Relaxed structures from a DFT study of the I2 stacking fault on (0001) in a random wurtzite Al0.833Sc0.167N alloy

They can include metastable forms and reference structures, such as a clean host or a free molecule. Learned potentials proposed many of the starting structures, and made any amorphous part.

The alloy (Al60N72Sc12), relaxed in r2SCAN:
144
Lattice="9.5503 -5.5139 0 0 11.0278 0 -1.5917 -0.919 15.1503" pbc="T T T"
Al 0.014 -0.005 0.236
Al 4.723 2.775 0.229
Al 7.969 2.766 0.184
Al 6.347 5.511 0.24
Al 1.627 8.251 0.228
Sc 7.977 -2.791 0.279
Al 3.125 -0.021 0.254
Sc 6.307 0.051 0.269
Al 1.634 2.749 0.285
Al 3.208 5.516 0.259
Al 0.07 5.566 0.312
Al 4.709 8.245 0.252
N -0.034 0.133 2.145
N 7.954 2.606 2.066
N 4.634 2.665 2.138
N 6.389 5.643 2.148
N 1.751 8.198 2.121
N 4.797 -2.732 2.188
N 3.149 -0.033 2.183
N 3.25 5.508 2.178
N 7.925 -2.715 2.34
N 6.313 -0.019 2.345
N 1.583 2.771 2.283
N 0.036 5.532 2.278
Al 7.948 -4.54 2.841
Al 3.228 -1.86 2.792
Al 1.578 0.888 2.786
Al 4.705 0.894 2.828
Al 7.916 0.89 2.818
Al -0.039 3.688 2.816
Al 3.203 3.703 2.796
Sc 6.337 3.665 2.768
Al 1.695 6.433 2.782
Al 4.811 6.483 2.79
Sc 0.04 9.157 2.752
Al 6.339 -1.833 2.891
N 3.223 -1.863 4.702
N 1.574 0.699 4.692
N 4.728 0.931 4.729
N 7.796 1.013 4.707
N -0.153 3.629 4.68
N 3.352 3.789 4.708
N 1.766 6.524 4.659
N 4.854 6.48 4.701
N 7.945 -4.617 4.754
N 6.333 -1.828 4.808
N 6.401 3.71 4.828
N -0.005 9.113 4.811
Sc 1.599 2.723 5.158
Sc 0.004 5.581 5.238
Al 4.777 -2.761 5.349
Al -0.049 -0.08 5.315
Al 3.207 -0.07 5.292
Al 6.317 0.018 5.344
Al 4.836 2.756 5.319
Al 3.284 5.61 5.294
Al 1.648 8.291 5.333
Al 7.905 -2.786 5.358
Al 7.936 2.768 5.38
Al 6.363 5.526 5.357
N -0.142 -0.105 7.184
N 3.308 -0.09 7.17
N 4.902 2.677 7.187
N 1.483 2.806 7.187
N 3.202 5.706 7.193
N 1.6 8.307 7.238
N 4.781 -2.769 7.261
N 7.945 -2.779 7.313
N 6.404 -0.007 7.309
N 7.97 2.736 7.265
N 6.312 5.5 7.267
N 0.025 5.557 7.304
Al 7.918 -4.672 7.814
Al 3.202 -1.855 7.835
Al 6.341 -1.855 7.829
Sc 1.565 0.867 7.804
Al 4.781 0.905 7.803
Al 8.004 0.942 7.848
Al 6.397 3.643 7.83
Al -0.004 3.73 7.831
Sc 3.208 3.723 7.775
Al 1.607 6.498 7.845
Al -0.016 9.155 7.831
Al 4.783 6.464 7.882
N 7.974 -4.809 9.689
N 6.244 -1.906 9.729
N 3.133 -1.808 9.739
N 4.582 1.024 9.689
N 8.114 1.004 9.723
N 6.362 3.614 9.743
N 0.15 3.769 9.716
N 1.633 6.476 9.744
N 0.026 9.177 9.74
N 3.181 3.697 9.837
N 4.768 6.399 9.829
N 1.541 0.931 9.877
Sc 8.017 -2.829 10.239
Sc 6.337 0.091 10.236
Al 4.684 -2.752 10.322
Al 6.397 5.43 10.33
Al 0.067 5.554 10.342
Al 1.581 8.275 10.346
Al 0.008 -0.07 10.377
Al 3.133 0.018 10.379
Al 1.618 2.774 10.402
Al 4.744 2.794 10.359
Al 8 2.779 10.35
Al 3.133 5.505 10.355
N 4.633 -2.663 12.197
N 3 5.43 12.225
N 6.527 5.437 12.223
N 8.107 -2.858 12.302
N 0.059 -0.067 12.273
N 3.182 0.021 12.288
N 6.352 0.211 12.291
N 1.596 2.733 12.312
N 4.767 2.83 12.261
N 7.985 2.764 12.264
N -0.038 5.493 12.268
N 1.546 8.245 12.253
Sc 4.735 6.389 12.737
Al 3.088 -1.823 12.848
Sc 6.399 -1.781 12.797
Al 4.739 1.018 12.85
Al 8.067 -4.666 12.861
Al 1.587 0.905 12.863
Al 7.982 0.962 12.866
Al 0.042 3.663 12.906
Al 3.15 3.663 12.869
Al 6.403 3.66 12.855
Al 1.533 6.415 12.86
Al 0 9.166 12.877
N 4.74 1.09 14.741
N 3.033 -1.91 14.754
N -1.441 0.85 14.766
N 1.588 0.896 14.797
N 7.993 0.939 14.792
N 3.171 3.676 14.802
N 6.375 3.698 14.789
N 1.569 6.398 14.773
N 4.648 6.386 14.805
N -0.024 9.156 14.805
N 6.481 -1.742 14.865
N 0.034 3.676 14.852

The alloy (Al60N72Sc12), relaxed in r2SCAN:
144
Lattice="9.5503 -5.5139 0 0 11.0278 0 0 1.838 15.1558" pbc="T T T"
Al 3.207 -0.016 0.216
Al 1.607 2.769 0.226
Sc 7.923 2.783 0.23
Sc 0.023 5.502 0.248
Al 6.332 5.506 0.249
Al 0.008 11.033 0.186
Al 7.947 -2.755 0.282
Al 6.288 -0.027 0.267
Al 4.713 2.733 0.258
Al 3.235 5.511 0.288
Al 1.653 8.317 0.285
Al 4.79 8.271 0.279
N 3.331 -0.071 2.112
N 1.561 2.902 2.139
N 9.539 5.365 2.066
N 7.987 -2.62 2.181
N 6.379 0.022 2.197
N 4.737 2.72 2.186
N 6.231 5.405 2.153
N 4.828 8.267 2.193
N 9.52 0.053 2.315
N 7.913 2.73 2.316
N 3.18 5.531 2.282
N 1.615 8.285 2.251
Sc 1.624 0.896 2.745
Al 6.397 -1.788 2.8
Al 9.546 -1.769 2.839
Al 4.809 0.894 2.793
Al 3.172 3.649 2.787
Al 6.303 3.636 2.823
Al 9.504 3.646 2.81
Al 1.554 6.447 2.808
Sc 7.925 6.422 2.773
Al 4.798 6.455 2.798
Al 3.27 9.191 2.777
Al 7.93 0.922 2.881
N 6.44 -1.791 4.706
N 4.809 0.892 4.702
N 3.166 3.46 4.694
N 6.324 3.68 4.725
N 9.387 3.769 4.702
N 1.438 6.389 4.673
N 4.945 6.542 4.708
N 3.344 9.279 4.654
N 9.54 -1.852 4.754
N 1.583 0.846 4.805
N 7.925 0.93 4.799
N 7.992 6.465 4.832
Sc 3.19 5.485 5.161
Sc 1.59 8.337 5.248
Al 3.233 0.019 5.331
Al 6.367 -0.002 5.344
Al 1.542 2.68 5.312
Al 4.799 2.686 5.29
Al 7.91 2.773 5.344
Al 6.428 5.507 5.318
Al 4.867 8.365 5.288
Al 7.955 -2.744 5.351
Al 9.496 -0.024 5.357
Al 9.527 5.524 5.38
N 3.188 0.034 7.235
N 1.448 2.651 7.181
N 4.901 2.667 7.169
N 6.492 5.431 7.187
N 3.077 5.568 7.192
N 4.788 8.461 7.183
N 7.905 -2.773 7.261
N 6.373 -0.009 7.255
N 9.537 -0.017 7.311
N 7.998 2.748 7.307
N 1.616 8.315 7.314
N 0.012 11.006 7.269
Al 9.509 -1.911 7.809
Al 1.578 0.886 7.833
Al 4.791 0.901 7.828
Al 7.931 0.903 7.831
Sc 3.155 3.622 7.796
Al 6.376 3.658 7.805
Al 7.986 6.4 7.828
Al 1.587 6.488 7.837
Sc 4.805 6.484 7.783
Al 6.371 -1.809 7.864
Al 0.043 9.212 7.855
Al 3.203 9.256 7.85
N 1.623 0.912 9.747
N 4.722 0.944 9.727
N 7.832 0.853 9.732
N 0.012 3.471 9.681
N 6.178 3.772 9.693
N 7.947 6.372 9.745
N 1.744 6.527 9.722
N 0.154 9.275 9.733
N 6.355 -1.876 9.796
N 3.238 9.235 9.754
N 3.128 3.682 9.867
N 4.785 6.459 9.851
Sc 0.056 5.448 10.246
Al 7.976 -2.828 10.309
Al 6.267 -0.014 10.301
Sc 7.931 2.845 10.26
Al 1.673 8.318 10.34
Al 0.042 11.06 10.341
Al 3.18 0.007 10.359
Al 1.589 2.697 10.383
Al 4.718 2.765 10.366
Al 3.22 5.525 10.385
Al 6.337 5.536 10.374
Al 4.742 8.268 10.379
N 8.102 -2.809 12.189
N 6.2 0.054 12.163
N 0.03 11.061 12.247
N 3.15 -0.018 12.276
N 1.62 2.718 12.289
N 4.754 2.757 12.267
N 7.958 2.957 12.331
N 0.144 5.442 12.315
N 3.211 5.478 12.28
N 6.362 5.541 12.288
N 4.623 8.192 12.268
N 1.587 8.267 12.261
Sc 6.354 -1.876 12.819
Sc 7.934 0.942 12.791
Al 7.988 6.44 12.816
Al 0.054 9.26 12.839
Al 1.599 0.912 12.872
Al 4.706 0.932 12.859
Al 0.065 3.635 12.878
Al 3.175 3.664 12.858
Al 6.304 3.709 12.876
Al 1.674 6.424 12.857
Al 4.749 6.402 12.875
Al 3.144 9.183 12.899
N 7.939 6.579 14.717
N 0.139 9.29 14.744
N 1.615 0.932 14.791
N 4.747 0.881 14.775
N 7.822 0.869 14.844
N 6.211 3.604 14.776
N 0.006 3.694 14.811
N 3.153 3.65 14.797
N 1.75 6.392 14.764
N 4.779 6.408 14.806
N 3.212 9.188 14.845
N 6.364 -1.849 14.923

The alloy (Al60N72Sc12), relaxed in r2SCAN:
144
Lattice="9.5503 -5.5139 0 0 11.0278 0 1.5917 -0.919 15.1576" pbc="T T T"
Al 4.802 -2.769 0.236
Al 3.189 0.017 0.23
Sc 1.591 2.747 0.212
Al 7.919 2.764 0.219
Al 9.523 5.516 0.227
Al 1.607 8.294 0.191
Al 7.907 -2.805 0.296
Al 6.302 -0.018 0.282
Sc 9.529 0.055 0.267
Al 4.805 2.75 0.289
Al 6.389 5.491 0.275
Al 3.248 5.566 0.276
N 9.565 -5.376 2.133
N 4.921 -2.823 2.134
N 3.148 0.145 2.139
N 7.824 2.658 2.131
N 1.587 8.128 2.071
N 7.988 -2.747 2.218
N 6.323 -0.031 2.205
N 3.21 5.53 2.246
N 6.429 5.488 2.19
N 9.513 -0.019 2.343
N 1.554 2.809 2.29
N 4.763 2.768 2.281
Al 7.988 -4.557 2.8
Sc 3.219 -1.856 2.756
Al 6.41 -1.864 2.797
Al 4.756 0.892 2.794
Al 7.894 0.887 2.823
Al 1.576 0.988 2.819
Al 3.139 3.688 2.798
Al 6.385 3.687 2.797
Sc 9.518 3.671 2.764
Al 1.556 6.41 2.819
Al 4.87 6.428 2.773
Al 9.529 -1.834 2.888
N 8.034 -4.557 4.707
N 6.405 -1.866 4.706
N 4.754 0.703 4.699
N 1.576 0.902 4.74
N 7.917 0.926 4.724
N 3.024 3.629 4.664
N 6.533 3.778 4.708
N 1.436 6.527 4.709
N 4.941 6.517 4.653
N 9.521 -1.83 4.804
N 9.584 3.708 4.825
N 3.177 9.118 4.814
Sc 4.776 2.726 5.163
Sc 3.186 5.575 5.249
Al 7.962 -2.764 5.342
Al 4.828 -2.74 5.33
Al 3.13 -0.075 5.315
Al 6.391 -0.07 5.289
Al 9.504 0.016 5.341
Al 8.02 2.751 5.317
Al 6.461 5.601 5.29
Al 9.548 -5.504 5.354
Al 1.538 2.728 5.357
Al 1.57 8.283 5.38
N 4.781 -2.723 7.235
N 3.038 -0.101 7.185
N 6.492 -0.089 7.168
N 8.085 2.674 7.183
N 4.666 2.81 7.196
N 6.38 5.701 7.186
N 7.965 -2.77 7.253
N 9.59 -0.011 7.303
N 1.581 2.736 7.312
N 9.498 5.497 7.263
N 3.209 5.557 7.316
N 1.605 8.251 7.267
Al 6.386 -1.857 7.826
Al 9.523 -1.858 7.826
Al 1.55 0.845 7.818
Sc 4.749 0.865 7.804
Al 7.969 0.902 7.801
Al 9.577 3.639 7.826
Al 3.179 3.731 7.842
Sc 6.397 3.722 7.783
Al 1.633 6.457 7.85
Al 3.17 9.158 7.832
Al 7.963 -4.567 7.868
Al 4.796 6.5 7.851
N 9.423 -1.913 9.725
N 3.215 -1.84 9.745
N 6.319 -1.811 9.726
N 1.601 0.711 9.695
N 7.775 1.017 9.686
N 9.536 3.607 9.736
N 3.334 3.775 9.729
N 1.74 6.523 9.725
N 6.377 3.698 9.85
N 7.946 6.393 9.803
N 4.828 6.484 9.755
N 4.728 0.929 9.881
Al 7.86 -2.77 10.307
Sc 9.522 0.079 10.251
Sc 1.645 2.692 10.252
Al 9.562 5.424 10.309
Al 3.255 5.573 10.333
Al 1.631 8.306 10.338
Al 4.773 -2.74 10.356
Al 3.186 -0.057 10.388
Al 6.326 0.009 10.366
Al 4.812 2.776 10.394
Al 7.93 2.777 10.379
Al 6.329 5.506 10.373
N 7.792 -2.704 12.174
N 9.678 5.413 12.188
N 1.623 8.31 12.241
N 3.223 -0.025 12.298
N 6.384 0.003 12.267
N 9.547 0.173 12.313
N 1.736 2.679 12.323
N 4.798 2.739 12.294
N 7.953 2.78 12.299
N 6.204 5.427 12.257
N 3.159 5.54 12.25
N 4.742 8.275 12.273
Sc 9.526 -1.828 12.819
Al 1.625 0.853 12.848
Al 4.81 0.911 12.835
Al 3.255 3.708 12.844
Sc 7.942 6.378 12.795
Al 1.608 6.515 12.834
Al 3.185 -1.831 12.876
Al 6.3 -1.815 12.872
Al 7.93 0.957 12.897
Al 6.345 3.649 12.898
Al 9.581 3.645 12.86
Al 4.734 6.439 12.867
N 11.004 -4.659 14.74
N 3.316 3.789 14.746
N 1.582 6.602 14.735
N 6.335 -1.857 14.805
N 3.186 -1.806 14.804
N 4.91 0.873 14.751
N 7.945 0.9 14.817
N 6.394 3.666 14.846
N 9.54 3.663 14.795
N 4.8 6.461 14.788
N 9.413 -1.916 14.886
N 7.943 6.385 14.881

The alloy (Al60N72Sc12), relaxed in r2SCAN:
144
Lattice="9.5503 -5.5139 0 0 11.0278 0 0 -1.838 15.144" pbc="T T T"
Sc 7.931 0.967 0.103
Sc 0.033 3.607 0.138
Al 3.228 -1.823 0.209
Al 3.216 3.686 0.236
Al 6.299 3.75 0.212
Al 1.666 6.441 0.221
Al 0.046 9.259 0.196
Al 6.305 -1.871 0.294
Al 1.619 0.862 0.251
Al 4.719 0.947 0.256
Al 4.763 6.44 0.259
Al 7.947 6.374 0.278
N 3.332 -1.791 2.108
N 6.235 3.801 2.112
N 1.58 6.267 2.135
N 0.016 9.349 2.088
N 7.955 -4.571 2.2
N 6.368 -1.85 2.211
N 9.527 -1.881 2.245
N 7.932 0.816 2.185
N 1.625 0.907 2.178
N 4.778 0.949 2.203
N 3.166 3.647 2.184
N 4.755 6.453 2.169
Sc 1.63 8.251 2.745
Al 4.81 -2.766 2.788
Al 7.946 -2.754 2.825
Al 9.504 -0.057 2.776
Al 3.215 -0.03 2.764
Al 6.352 -0.027 2.794
Al 0.004 0.064 2.795
Al 1.559 2.731 2.753
Al 4.778 2.801 2.768
Sc 7.923 2.803 2.772
Al 3.21 5.485 2.755
Al 6.348 5.575 2.781
N 1.444 2.686 4.641
N 9.536 -5.522 4.731
N 4.806 -2.791 4.707
N 3.172 -0.208 4.693
N 6.342 -0.003 4.715
N 9.401 0.075 4.699
N 4.93 2.856 4.705
N 3.313 5.582 4.654
N 6.427 5.561 4.701
N 7.933 -2.744 4.77
N 7.989 2.797 4.844
N 1.583 8.203 4.819
Sc 3.186 1.802 5.206
Al 6.376 -3.674 5.345
Al 1.54 -0.993 5.317
Al 4.809 -0.99 5.293
Al 6.429 1.829 5.321
Sc 1.578 4.63 5.29
Al 4.856 4.686 5.292
Al 3.226 7.36 5.336
Al 9.496 -3.701 5.358
Al 7.919 -0.908 5.357
Al 9.526 1.84 5.379
Al 7.953 4.616 5.359
N 1.443 -1.02 7.191
N 4.908 -1.006 7.174
N 6.491 1.75 7.194
N 3.068 1.894 7.224
N 4.786 4.788 7.189
N 3.189 7.384 7.241
N 6.384 -3.68 7.265
N 9.533 -3.692 7.319
N 8 -0.935 7.316
N 1.609 4.63 7.349
N 7.907 4.584 7.267
N 0.011 7.322 7.273
Al 9.507 -5.582 7.824
Al 4.795 -2.774 7.826
Sc 3.158 -0.061 7.803
Al 6.384 -0.021 7.817
Al 7.989 2.723 7.824
Sc 4.808 2.81 7.783
Al 1.574 8.234 7.829
Al 7.939 -2.77 7.861
Al 1.575 2.804 7.869
Al 0.032 5.535 7.873
Al 6.374 5.545 7.865
Al 3.201 5.582 7.857
N 4.727 -2.724 9.725
N 0.01 -0.205 9.701
N 6.192 0.096 9.709
N 7.951 2.695 9.74
N 1.622 8.259 9.744
N 7.847 -2.815 9.78
N 1.728 2.844 9.752
N 4.78 2.786 9.845
N 6.359 5.478 9.795
N 0.136 5.598 9.752
N 3.233 5.564 9.756
N 3.135 0.008 9.869
Al 6.261 -3.691 10.304
Sc 7.929 -0.82 10.328
Sc 0.062 1.754 10.307
Al 7.97 4.511 10.32
Al 1.666 4.648 10.341
Al 1.599 -0.986 10.378
Al 4.724 -0.906 10.375
Al 3.222 1.85 10.389
Al 6.337 1.873 10.368
Al 4.741 4.598 10.369
Al 0.041 7.388 10.353
Al 3.185 7.366 10.357
N 6.177 -3.63 12.16
N 4.617 4.529 12.244
N 8.087 4.499 12.204
N 1.643 -0.972 12.272
N 4.76 -0.897 12.278
N 3.205 1.812 12.283
N 6.351 1.892 12.272
N 1.581 4.601 12.253
N 3.163 7.349 12.271
N 0.037 7.379 12.264
N 7.946 -0.714 12.438
N 0.147 1.717 12.404
Sc 7.917 -2.763 12.76
Sc 6.348 5.469 12.818
Al 4.713 -2.718 12.87
Al 0.068 -0.135 12.878
Al 3.171 0 12.867
Al 6.279 0.095 12.892
Al 7.984 2.723 12.857
Al 1.676 2.771 12.861
Al 4.737 2.755 12.862
Al 3.149 5.522 12.876
Al 0.072 5.588 12.877
Al 1.616 8.263 12.873
N 1.741 2.836 14.734
N 7.82 -2.857 14.771
N 4.774 -2.722 14.78
N 0.005 -0.236 14.765
N 3.141 0.012 14.792
N 6.173 0.127 14.772
N 7.939 2.722 14.77
N 4.752 2.806 14.767
N 3.225 5.548 14.788
N 0.177 5.616 14.769
N 1.654 8.267 14.773
N 6.363 5.485 14.898

The alloy (Al60N72Sc12), relaxed in r2SCAN:
144
Lattice="9.5503 -5.5139 0 0 11.0278 0 1.5917 0.919 15.1517" pbc="T T T"
Al 1.617 0.903 0.195
Al 4.756 0.949 0.193
Sc 7.948 0.991 0.184
Sc 0.038 3.627 0.17
Al 3.237 3.68 0.228
Al 7.915 6.405 0.225
Al 1.657 6.463 0.226
Al 3.178 9.149 0.221
Al 0.032 9.195 0.204
Al 6.285 -1.858 0.274
Al 6.345 3.727 0.254
Al 4.758 6.426 0.263
N 4.93 0.966 2.092
N 1.62 1.06 2.091
N 9.527 3.556 2.1
N 1.567 6.396 2.149
N 7.839 6.536 2.125
N 3.165 9.016 2.134
N 6.341 -1.818 2.179
N 3.219 3.663 2.161
N 6.382 3.715 2.203
N 4.744 6.4 2.205
N 9.556 -1.812 2.284
N 7.982 0.916 2.292
Al 4.812 2.73 2.748
Al 3.134 5.488 2.73
Al 1.54 8.209 2.745
Al 7.941 -2.704 2.793
Sc 3.239 -0.028 2.75
Al 6.41 -0.005 2.793
Al 9.554 0.006 2.846
Al 7.954 2.743 2.805
Al 1.609 2.808 2.809
Sc 9.527 5.536 2.756
Al 6.366 5.56 2.781
Al 4.796 8.239 2.765
N 3.013 5.45 4.617
N 8.011 -2.714 4.714
N 6.393 -0.033 4.715
N 4.765 2.55 4.681
N 1.587 2.74 4.743
N 7.939 2.773 4.721
N 6.51 5.616 4.717
N 1.429 8.347 4.667
N 4.898 8.339 4.662
N 3.177 -0.07 4.822
N 9.537 0.021 4.789
N 9.578 5.552 4.832
Sc 4.76 4.562 5.194
Al 4.818 -0.911 5.344
Al 7.969 -0.915 5.345
Al 3.14 1.761 5.323
Al 6.401 1.772 5.29
Al 8.016 4.597 5.325
Sc 3.158 7.389 5.28
Al 6.44 7.444 5.303
Al 9.544 -3.657 5.357
Al 9.508 1.855 5.361
Al 1.538 4.565 5.362
Al 1.565 10.111 5.369
N 4.78 -0.886 7.247
N 3.042 1.738 7.197
N 6.498 1.755 7.171
N 8.082 4.515 7.196
N 4.653 4.648 7.213
N 6.376 7.546 7.198
N 9.501 -3.687 7.268
N 7.974 -0.922 7.264
N 9.592 1.828 7.32
N 1.577 4.576 7.319
N 3.199 7.387 7.341
N 1.603 10.079 7.264
Al 3.166 -0.036 7.831
Al 6.386 -0.015 7.827
Al 1.551 2.688 7.827
Sc 4.752 2.699 7.813
Al 7.972 2.742 7.815
Al 9.581 5.481 7.825
Sc 6.392 5.565 7.779
Al 7.966 -2.725 7.869
Al 9.53 -0.015 7.852
Al 3.164 5.56 7.867
Al 1.627 8.295 7.873
Al 4.79 8.339 7.859
N 3.211 -0.01 9.746
N 6.316 0.033 9.729
N 1.602 2.555 9.708
N 7.778 2.855 9.705
N 9.545 5.452 9.739
N 3.321 5.599 9.747
N 1.734 8.358 9.748
N 7.95 -2.791 9.804
N 9.437 -0.066 9.765
N 6.371 5.541 9.84
N 4.824 8.321 9.757
N 4.726 2.767 9.883
Al 9.562 -3.761 10.323
Al 7.854 -0.929 10.309
Sc 9.52 1.93 10.298
Sc 1.65 4.519 10.31
Al 3.259 7.401 10.339
Al 4.772 -0.906 10.36
Al 3.189 1.771 10.385
Al 6.318 1.85 10.38
Al 4.814 4.613 10.397
Al 7.931 4.631 10.365
Al 6.33 7.35 10.367
Al 1.632 10.144 10.355
N 9.677 -3.772 12.208
N 7.771 -0.857 12.17
N 6.207 7.275 12.242
N 3.175 7.35 12.245
N 4.743 -0.926 12.277
N 3.232 1.785 12.284
N 6.359 1.856 12.284
N 4.802 4.578 12.293
N 7.952 4.652 12.268
N 1.626 10.134 12.265
N 9.54 2.038 12.386
N 1.735 4.491 12.406
Sc 7.93 -2.796 12.797
Sc 9.508 0.013 12.789
Al 3.195 -0.012 12.889
Al 6.289 0.031 12.878
Al 1.652 2.639 12.87
Al 4.771 2.761 12.852
Al 7.896 2.852 12.876
Al 3.269 5.532 12.877
Al 6.346 5.506 12.88
Al 9.58 5.48 12.866
Al 1.656 8.331 12.852
Al 4.738 8.266 12.869
N 1.578 2.552 14.748
N 7.808 2.887 14.747
N 1.759 8.342 14.726
N 9.41 -0.065 14.815
N 3.215 -0.006 14.806
N 6.32 0.013 14.797
N 4.756 2.773 14.765
N 6.384 5.545 14.799
N 9.546 5.485 14.791
N 3.343 5.598 14.762
N 4.815 8.275 14.774
N 7.919 -2.769 14.87

The alloy (Al60N72Sc12), relaxed in r2SCAN:
144
Lattice="9.5503 -5.5139 0 0 11.0278 0 -1.5917 0.919 15.1468" pbc="T T T"
Al 3.183 -1.829 0.234
Al 1.649 0.882 0.209
Al 4.725 0.935 0.241
Sc 7.925 0.98 0.159
Sc 0.051 3.614 0.158
Al 3.235 3.701 0.249
Al 6.329 3.691 0.211
Al 7.953 6.404 0.214
Al 1.66 6.473 0.244
Al 4.733 6.466 0.229
Al 0.034 9.178 0.219
Al 6.291 -1.86 0.296
N 7.974 -4.454 2.106
N 3.178 -1.816 2.148
N 1.754 0.965 2.107
N 6.35 3.562 2.108
N 4.632 6.538 2.126
N -0.015 9.031 2.131
N 6.342 -1.811 2.214
N 4.794 0.905 2.172
N 3.206 3.7 2.198
N 1.572 6.411 2.191
N 7.928 0.893 2.259
N 0.042 3.664 2.276
Al 1.624 8.251 2.748
Al 4.75 -2.711 2.787
Al 7.954 -2.699 2.809
Sc 0.05 -0.015 2.754
Al 3.237 -0.009 2.771
Al 6.354 0.003 2.828
Al 1.64 2.723 2.781
Al 4.776 2.724 2.773
Al 7.91 2.716 2.776
Al -0.041 5.501 2.77
Al 3.176 5.549 2.777
Sc 6.326 5.54 2.76
N 1.727 8.348 4.646
N 7.936 -2.766 4.744
N 4.83 -2.718 4.705
N 3.224 -0.033 4.694
N 1.592 2.543 4.709
N 4.762 2.754 4.696
N 7.799 2.848 4.689
N -0.16 5.47 4.664
N 3.325 5.606 4.714
N 6.338 0.014 4.771
N 6.39 5.552 4.834
N -0.007 10.963 4.825
Sc 1.577 4.559 5.207
Al 1.642 -0.904 5.333
Al 4.784 -0.922 5.343
Al -0.051 1.768 5.322
Al 3.229 1.765 5.29
Al 4.832 4.584 5.317
Sc -0.016 7.409 5.289
Al 3.258 7.439 5.296
Al 6.356 -3.659 5.362
Al 7.901 -0.94 5.363
Al 6.33 1.85 5.355
Al 7.93 4.606 5.377
N 1.6 -0.884 7.239
N -0.149 1.74 7.195
N 3.325 1.748 7.17
N 4.9 4.505 7.19
N 1.475 4.647 7.225
N 3.192 7.544 7.192
N 4.792 -0.928 7.262
N 7.94 -0.937 7.319
N 6.411 1.822 7.315
N 7.969 4.568 7.27
N 6.313 7.338 7.272
N 0.019 7.392 7.347
Al 7.914 -2.825 7.829
Al 3.206 -0.018 7.825
Sc 1.572 2.694 7.802
Al 4.794 2.736 7.816
Al 6.395 5.479 7.826
Sc 3.214 5.564 7.782
Al -0.017 10.993 7.827
Al 4.78 -2.728 7.871
Al 6.346 -0.017 7.856
Al 7.992 2.781 7.871
Al -0.019 5.561 7.864
Al 1.61 8.341 7.858
N 7.968 -2.959 9.709
N 0.028 -0.011 9.741
N 3.134 0.031 9.724
N 8.097 2.842 9.747
N 4.597 2.854 9.706
N 6.358 5.451 9.741
N 0.137 5.6 9.746
N 6.253 -0.066 9.768
N 3.189 5.543 9.845
N 4.766 8.235 9.806
N 1.642 8.322 9.756
N 1.543 2.768 9.871
Sc 8.019 -0.995 10.312
Al 4.67 -0.93 10.308
Sc 6.337 1.928 10.306
Al 6.38 7.265 10.326
Al 0.074 7.402 10.335
Al 1.59 -0.903 10.357
Al 0.009 1.771 10.378
Al 3.131 1.849 10.371
Al 1.629 4.611 10.392
Al 4.746 4.629 10.37
Al 7.999 4.629 10.351
Al 3.145 7.352 10.372
N 4.587 -0.859 12.168
N 6.499 7.254 12.214
N -0.011 7.354 12.241
N 0.056 1.783 12.276
N 3.166 1.853 12.27
N 1.616 4.579 12.289
N 4.765 4.647 12.276
N 7.992 4.615 12.261
N 3.019 7.283 12.25
N 1.561 10.109 12.269
N 8.108 -1.024 12.412
N 6.353 2.033 12.397
Sc 6.326 0.003 12.789
Sc 4.751 8.232 12.798
Al 8.034 -2.88 12.867
Al 3.108 0.035 12.876
Al 1.589 2.765 12.856
Al 4.695 2.836 12.869
Al 8.022 2.814 12.856
Al 0.089 5.539 12.878
Al 3.157 5.51 12.877
Al 6.4 5.475 12.866
Al 1.545 8.283 12.866
Al 0.009 11.015 12.882
N 7.983 -2.973 14.744
N 4.59 2.85 14.734
N -1.431 8.331 14.734
N 6.234 -0.085 14.815
N 0.022 -0.012 14.793
N 3.15 0.018 14.792
N 1.574 2.788 14.773
N 6.364 5.472 14.792
N 0.163 5.614 14.765
N 3.195 5.561 14.797
N 1.609 8.318 14.768
N 4.754 8.256 14.874
